Relaxed structures: P3121 IrGe4(10-11) on Fm-3m NbN(100)

1 cell of IrGe4(10-11) on 6 of NbN(100), with [1-210] along [011]; the film is strained by +0.4% and −1.2% in the plane and +0.2% along its normal. The learned potential PET-MAD placed the film on the substrate, for up to three pairs of terminations. DFT then relaxed up to 6 Å on each side of the interface, with the rest of the substrate held and the rest of the film rigid, and the same atoms of each slab alone.

The strained slab of P3121 IrGe4(10-11) alone (36 Ge and 9 Ir atoms), relaxed in r2SCAN+rVV10:
45
Lattice="-6.2286 0 0 -3.1143 -9.3429 0 0 0 25.6" pbc="T T F"
Ge -5.271 -7.364 6.612
Ge -7.273 -5.452 6.809
Ge -3.86 -4.06 6.951
Ge -1.973 -2.264 7.102
Ir -3.198 -6.327 7.69
Ir -6.114 -3.391 7.737
Ge -5.236 -1.081 7.744
Ir -2.98 -0.148 7.672
Ge -3.856 -8.674 8.499
Ge -7.372 -7.558 8.56
Ge -5.424 -5.645 8.726
Ge -4.697 -3.175 9.825
Ge -1.291 -3.226 9.846
Ge -2.893 -1.236 9.85
Ge -2.785 -5.263 9.886
Ge -4.207 -8.322 11.045
Ge -5.394 -0.866 10.95
Ge -7.062 -7.203 11.082
Ge -5.265 -5.445 11.423
Ir -6.109 -3.136 11.98
Ir -2.997 -6.358 12.136
Ir -3.188 -0.074 12.058
Ge -2.145 -4.06 12.66
Ge -3.947 -2.292 13.021
Ge -1.095 -1.173 13.002
Ge -8.514 -8.596 13.141
Ge -5.993 -8.263 14.28
Ge -7.778 -6.255 14.298
Ge -4.397 -6.261 14.293
Ge -5.911 -4.235 14.257
Ge -2.264 -3.815 15.391
Ge -4.193 -2.002 15.537
Ge -0.853 -0.865 15.579
Ge -8.464 -8.434 16.164
Ir -2.981 -6.076 16.422
Ir -6.299 -3.107 16.445
Ir -3.047 -0.032 16.478
Ge -5.177 -7.167 17.092
Ge -6.958 -5.395 17.227
Ge -4.028 -3.947 17.466
Ge -2.042 -2.109 17.796
Ge -4.709 -0.08 18.508
Ge -3.077 -7.259 18.869
Ge -5.307 -9.11 18.992
Ge -5.773 -2.426 18.956

The interface (36 Ge, 9 Ir, 36 N and 36 Nb atoms), relaxed in r2SCAN+rVV10:
117
Lattice="-6.2286 0 0 -3.1143 -9.3429 0 0 0 38.4" pbc="T T F"
N -9.335 -9.341 6.521
N -6.221 -9.341 6.521
N -6.221 -6.227 6.521
N -3.106 -6.227 6.521
N -6.221 -3.113 6.521
N -3.106 -3.113 6.521
Nb -7.78 -7.785 6.797
Nb -4.666 -7.785 6.797
Nb -7.78 -4.671 6.797
Nb -4.666 -4.671 6.797
Nb -4.666 -1.557 6.797
Nb -1.551 -1.557 6.797
Nb -6.228 -9.342 8.719
Nb -3.114 -9.342 8.719
Nb -6.228 -6.227 8.719
Nb -3.114 -6.227 8.719
Nb -6.228 -3.113 8.719
Nb -3.114 -3.113 8.719
N -7.785 -7.784 8.907
N -4.67 -7.784 8.907
N -4.67 -4.67 8.907
N -1.556 -4.67 8.907
N -4.67 -1.555 8.907
N -1.556 -1.555 8.907
Nb -7.786 -7.786 11.072
Nb -4.671 -7.786 11.072
N -6.229 -6.229 11.072
N -3.114 -6.229 11.072
Nb -4.671 -4.671 11.072
Nb -1.557 -4.671 11.072
N -6.229 -3.114 11.072
N -3.114 -3.114 11.072
Nb -4.671 -1.557 11.072
Nb -1.557 -1.557 11.072
N -3.114 0 11.072
N 0 0 11.072
N -7.593 -7.782 13.142
N -4.832 -7.813 13.181
N -4.482 -4.697 13.163
N -1.712 -4.681 13.2
Nb -6.194 -3.285 13.244
Nb -3.105 -2.935 13.241
N -1.377 -1.557 13.214
Nb -3.132 -0.21 13.189
Nb -3.078 -9.192 13.283
Nb -3.108 -6.415 13.292
Nb -6.217 -6.066 13.29
N -4.812 -1.579 13.391
Nb -7.815 -7.771 15.302
Nb -4.62 -7.771 15.34
Nb -4.76 -4.683 15.31
Nb -7.743 -4.757 15.392
Nb -1.707 -1.589 15.372
N -6.248 -9.307 15.466
N -3.138 -6.195 15.522
N -3.15 -3.208 15.461
N -6.267 -3.094 15.495
N -0.019 -0.039 15.541
N -6.211 -6.277 15.557
Nb -4.668 -1.567 15.673
N -7.783 -7.758 17.38
N -4.701 -7.805 17.481
N -1.603 -4.694 17.487
N -4.69 -4.648 17.485
N -1.569 -1.655 17.516
Nb -6.29 -9.332 17.713
Nb -6.125 -3.063 17.662
Nb -3.215 -3.047 17.656
Nb -3.139 -6.3 17.76
Nb -6.2 -0.03 17.776
Nb -6.243 -6.212 17.961
N -4.674 -1.517 17.984
Ge -1.605 -0.375 20.039
Ge -2.85 -7.946 20.053
Ge -6.411 -7.763 20.142
Ge -4.467 -6.059 20.079
Ge -6.779 -4.626 20.076
Ge -2.92 -3.474 20.61
Ge -5.692 -2.479 20.956
Ge -3.902 -0.84 21.715
Ir -4.814 -4.72 22.034
Ir -7.861 -7.928 22.15
Ir -1.629 -1.703 22.12
Ge -3.956 -8.706 22.715
Ge -7.137 -4.037 22.791
Ge -5.738 -6.886 22.971
Ge -2.698 -5.805 22.987
Ge -4.584 -3.719 24.297
Ge -6.44 -1.736 24.263
Ge -3.032 -1.711 24.306
Ge -7.701 -9.027 24.352
Ge -4.037 -8.662 25.432
Ge -2.572 -5.619 25.548
Ge -5.959 -6.741 25.567
Ge -7 -3.853 25.916
Ir -1.626 -1.56 26.436
Ir -8.047 -7.841 26.515
Ir -4.742 -4.782 26.593
Ge -3.883 -2.48 27.145
Ge -5.947 -8.93 27.497
Ge -5.699 -0.711 27.494
Ge -4.02 -7.041 27.641
Ge -7.752 -6.671 28.719
Ge -6.162 -4.703 28.711
Ge -3.28 -4.72 28.719
Ge -1.434 -2.679 28.696
Ge -4.042 -2.235 29.805
Ge -6.003 -0.348 30.006
Ge -5.585 -8.567 30.063
Ge -3.838 -6.814 30.759
Ir -4.732 -4.507 30.756
Ir -1.844 -1.581 30.845
Ir -7.823 -7.782 30.875
Ge -6.839 -5.636 31.443
Ge -2.484 -3.875 31.573
Ge -5.878 -2.449 31.727
Ge -3.899 -0.54 31.97

The strained slab of P3121 IrGe4(10-11) alone (36 Ge and 9 Ir atoms), relaxed in r2SCAN+rVV10:
45
Lattice="-6.2286 0 0 -3.1143 -9.3429 0 0 0 25.6" pbc="T T F"
Ge -7.129 -7.981 6.58
Ge -4.44 -5.232 6.578
Ge -1.632 -0.384 6.874
Ge -3.385 -7.538 7.111
Ge -6.901 -5.645 7.809
Ge -2.655 -3.828 8.145
Ge -5.588 -2.335 8.356
Ge -3.834 -0.579 8.482
Ir -7.902 -7.698 9.102
Ir -4.929 -4.623 9.13
Ir -1.625 -1.643 9.139
Ge -3.988 -8.622 9.432
Ge -5.716 -6.862 10.05
Ge -2.844 -5.745 10.067
Ge -7.131 -3.904 10.182
Ge -7.721 -8.818 11.309
Ge -4.531 -3.496 11.346
Ge -6.395 -1.477 11.283
Ge -3.007 -1.471 11.3
Ge -4.035 -8.5 12.454
Ge -5.957 -6.579 12.589
Ge -2.57 -5.457 12.57
Ge -6.998 -3.691 12.938
Ir -8.045 -7.679 13.537
Ir -1.624 -1.398 13.459
Ir -4.74 -4.62 13.615
Ge -3.881 -2.318 14.167
Ge -5.946 -8.768 14.519
Ge -5.697 -0.549 14.516
Ge -4.018 -6.879 14.663
Ge -7.75 -6.509 15.742
Ge -3.278 -4.558 15.742
Ge -6.16 -4.541 15.733
Ge -1.432 -2.517 15.718
Ge -4.04 -2.073 16.827
Ge -6.001 -0.186 17.029
Ge -5.583 -8.405 17.085
Ge -3.837 -6.652 17.782
Ir -4.731 -4.345 17.778
Ir -7.821 -7.62 17.897
Ir -1.842 -1.419 17.867
Ge -6.837 -5.474 18.465
Ge -2.482 -3.713 18.595
Ge -5.876 -2.288 18.749
Ge -3.897 -0.378 18.992
